Relaxed structures: Fm-3m Ir(100) on Fm-3m TaN(100)

5 cells of Ir(100) on 4 of TaN(100), with [031] along [011]; the film is strained by +2.4% and +2.4% in the plane and −1.7% along its normal. The learned potential PET-MAD placed the film on the substrate, for up to three pairs of terminations. DFT then relaxed up to 6 Å on each side of the interface, with the rest of the substrate held and the rest of the film rigid, and the same atoms of each slab alone.

The interface (Ir35N24Ta24), relaxed in r2SCAN+rVV10:
83
Lattice="6.2063 0 0 0 6.2063 0 0 0 38.4" pbc="T T F"
N 2.826 3.003 6.644
N 5.929 3.003 6.644
N 2.826 6.106 6.644
N 5.929 6.106 6.644
Ta 1.272 1.448 7.005
Ta 4.376 1.448 7.005
Ta 1.272 4.551 7.005
Ta 4.376 4.551 7.005
Ta 2.865 3.025 8.93
Ta 5.969 3.025 8.93
Ta 2.865 6.128 8.93
Ta 5.969 6.128 8.93
N 1.314 1.476 9.181
N 4.418 1.476 9.181
N 1.314 4.58 9.181
N 4.418 4.58 9.181
N 2.802 3.011 11.185
N 5.905 3.011 11.185
N 2.802 6.114 11.185
N 5.905 6.114 11.185
Ta 1.259 1.462 11.396
Ta 4.362 1.462 11.396
Ta 1.259 4.565 11.396
Ta 4.362 4.565 11.396
Ta 2.711 0.035 13.476
N 4.569 1.276 13.477
N 1.081 1.653 13.479
Ta 2.937 2.901 13.478
Ta 5.812 3.136 13.477
N 1.461 4.379 13.469
N 4.184 4.759 13.469
Ta 6.045 5.998 13.475
Ta 1.329 1.445 15.601
Ta 4.31 1.512 15.599
Ta 4.401 4.497 15.597
Ta 1.243 4.61 15.598
N 5.96 2.981 15.743
N 2.857 6.082 15.741
N 5.889 6.149 15.71
N 2.782 3.054 15.777
N 4.312 1.413 17.707
N 1.217 1.495 17.706
N 4.447 4.511 17.706
N 1.308 4.642 17.706
Ta 5.92 6.116 18.193
Ta 5.926 3.01 18.284
Ta 2.818 6.121 18.287
Ta 2.824 3.018 18.449
Ir 2.261 1.163 20.487
Ir 4.678 2.47 20.486
Ir 0.955 3.579 20.482
Ir 3.37 4.887 20.484
Ir 5.919 6.13 20.566
Ir 4.029 0.558 22.361
Ir 0.349 1.813 22.361
Ir 2.816 3.026 22.405
Ir 5.284 4.239 22.36
Ir 1.603 5.492 22.361
Ir 5.92 6.129 24.206
Ir 2.184 1.156 24.253
Ir 4.686 2.393 24.253
Ir 0.947 3.658 24.253
Ir 3.449 4.895 24.253
Ir 4.058 0.543 26.121
Ir 0.334 1.784 26.121
Ir 2.816 3.026 26.121
Ir 5.299 4.267 26.121
Ir 1.575 5.508 26.121
Ir 2.196 1.164 28.02
Ir 4.679 2.405 28.02
Ir 0.955 3.646 28.02
Ir 3.438 4.888 28.02
Ir 5.92 6.129 28.02
Ir 4.061 0.541 29.919
Ir 0.337 1.782 29.919
Ir 2.82 3.024 29.919
Ir 5.302 4.265 29.919
Ir 1.578 5.506 29.919
Ir 2.202 1.161 31.692
Ir 4.685 2.402 31.692
Ir 0.961 3.643 31.692
Ir 3.444 4.885 31.692
Ir 5.926 6.126 31.692

The strained slab of Fm-3m Ir(100) alone (Ir35), relaxed in r2SCAN+rVV10:
35
Lattice="6.2063 0 0 0 6.2063 0 0 0 25.6" pbc="T T F"
Ir 2.225 1.188 7.252
Ir 4.708 2.429 7.252
Ir 0.984 3.671 7.252
Ir 3.467 4.912 7.252
Ir 5.949 6.153 7.252
Ir 4.088 0.567 9.016
Ir 0.364 1.808 9.016
Ir 2.846 3.05 9.016
Ir 5.329 4.291 9.016
Ir 1.605 5.532 9.016
Ir 2.226 1.188 10.919
Ir 4.708 2.429 10.918
Ir 0.984 3.671 10.919
Ir 3.467 4.912 10.918
Ir 5.949 6.153 10.918
Ir 4.087 0.568 12.799
Ir 0.363 1.809 12.799
Ir 2.846 3.05 12.799
Ir 5.328 4.291 12.799
Ir 1.604 5.533 12.799
Ir 2.226 1.188 14.698
Ir 4.708 2.429 14.698
Ir 0.984 3.671 14.698
Ir 3.467 4.912 14.698
Ir 5.949 6.153 14.698
Ir 4.09 0.566 16.596
Ir 0.366 1.807 16.596
Ir 2.849 3.048 16.596
Ir 5.331 4.29 16.596
Ir 1.607 5.531 16.596
Ir 2.232 1.185 18.369
Ir 4.714 2.427 18.369
Ir 0.99 3.668 18.369
Ir 3.473 4.909 18.369
Ir 5.955 6.15 18.369
